Relaxed structures: P21 Te2O5(10-1) on P63/mmc MoTe2(0001)

2 cells of Te2O5(10-1) on 7 of MoTe2(0001), with [1-11] along [5-4-10]; the film is strained by +0.2% and −2.2% in the plane and −0.5% along its normal. The learned potential PET-MAD placed the film on the substrate, for up to three pairs of terminations. DFT then relaxed up to 6 Å on each side of the interface, with the rest of the substrate held and the rest of the film rigid, and the same atoms of each slab alone.

The strained slab of P21 Te2O5(10-1) alone (80 O and 32 Te atoms), relaxed in r2SCAN+rVV10:
112
Lattice="-1.7729 9.2123 0 -7.0916 -6.1415 0 0 0 33.6" pbc="T T F"
O -7.145 0.428 7.019
O -3.599 3.499 7.018
O -5.666 -1.967 7.488
O -2.12 1.103 7.487
Te -3.72 -2.239 8.025
Te -0.175 0.832 8.024
Te -6.038 -0.227 8.239
Te -2.491 2.843 8.238
O -4.115 -0.374 8.466
O -0.569 2.696 8.465
O -7.246 4.43 8.695
O -3.7 7.501 8.695
O -5.803 1.512 9.108
O -2.258 4.582 9.107
O -6.712 -1.031 9.822
O -3.165 2.04 9.822
O -4.11 -2.748 9.863
O -0.565 0.322 9.861
O -5.112 3.885 10.033
O -1.568 6.956 10.032
Te -6.705 4.842 10.524
Te -3.16 7.912 10.525
Te -4.892 2.086 10.693
Te -1.347 5.156 10.692
O -4.546 0.36 11.314
O -1.001 3.431 11.314
O -6.63 2.429 11.523
O -3.085 5.5 11.523
O -7.465 -0.199 12.205
O -3.917 2.872 12.205
O -5.607 5.219 12.374
O -2.062 8.288 12.375
Te -4.998 -0.616 13.087
Te -7.546 1.562 13.084
Te -1.452 2.454 13.087
Te -4 4.633 13.084
O -5.744 1.103 13.592
O -2.198 4.174 13.592
O -6.847 -3.049 13.671
O -3.301 0.022 13.671
O -7.368 3.208 14.075
O -3.822 6.279 14.075
O -8.16 0.6 14.636
O -4.614 3.67 14.636
O -5.561 -1.048 15.03
O -2.016 2.023 15.03
O -4.746 -3.648 15.097
O -1.2 -0.577 15.097
Te -6.34 -2.696 15.619
Te -2.795 0.375 15.619
Te -6.284 3.707 15.602
Te -2.738 6.777 15.602
O -5.873 1.973 16.209
O -2.327 5.044 16.209
O -6.279 -5.175 16.466
O -2.733 -2.104 16.466
O -5.242 4.446 17.102
O -1.696 7.516 17.102
O -5.295 -2.455 17.407
O -1.749 0.615 17.407
Te -3.593 -3.003 17.985
Te -0.047 0.068 17.985
Te -6.363 0.96 17.988
Te -2.818 4.031 17.988
O -7.11 2.68 18.494
O -3.564 5.751 18.494
O -4.667 1.598 18.573
O -1.121 4.669 18.573
O -6.96 -4.427 18.976
O -3.415 -1.356 18.976
O -5.98 5.247 19.537
O -2.434 8.318 19.537
O -6.927 0.529 19.931
O -3.381 3.6 19.931
O -6.111 -2.071 19.998
O -2.565 1 19.998
Te -5.876 -3.929 20.503
Te -7.706 -1.119 20.52
Te -2.331 -0.858 20.503
Te -4.16 1.952 20.52
O -7.278 3.601 21.218
O -3.732 6.672 21.218
O -4.073 -0.519 21.389
O -0.527 2.552 21.389
O -4.887 -3.146 22.069
O -1.341 -0.075 22.069
O -6.653 -0.766 22.292
O -3.107 2.304 22.292
Te -4.99 -1.368 22.91
Te -1.444 1.703 22.91
Te -7.844 2.577 23.046
Te -4.299 5.648 23.046
O -6.766 -4.904 23.552
O -3.22 -1.833 23.552
O -6.101 3.127 23.719
O -2.555 6.198 23.719
O -4.778 0.358 23.779
O -1.232 3.428 23.779
O -5.659 -2.194 24.515
O -2.114 0.877 24.515
O -8.338 2.107 24.895
O -4.793 5.177 24.895
O -7.306 -0.253 25.134
O -3.76 2.818 25.134
Te -7.431 -2.186 25.376
Te -3.885 0.884 25.376
Te -5.564 3.477 25.567
Te -2.018 6.548 25.567
O -5.551 1.527 26.167
O -2.006 4.598 26.167
O -6.933 -3.399 26.587
O -3.388 -0.328 26.587
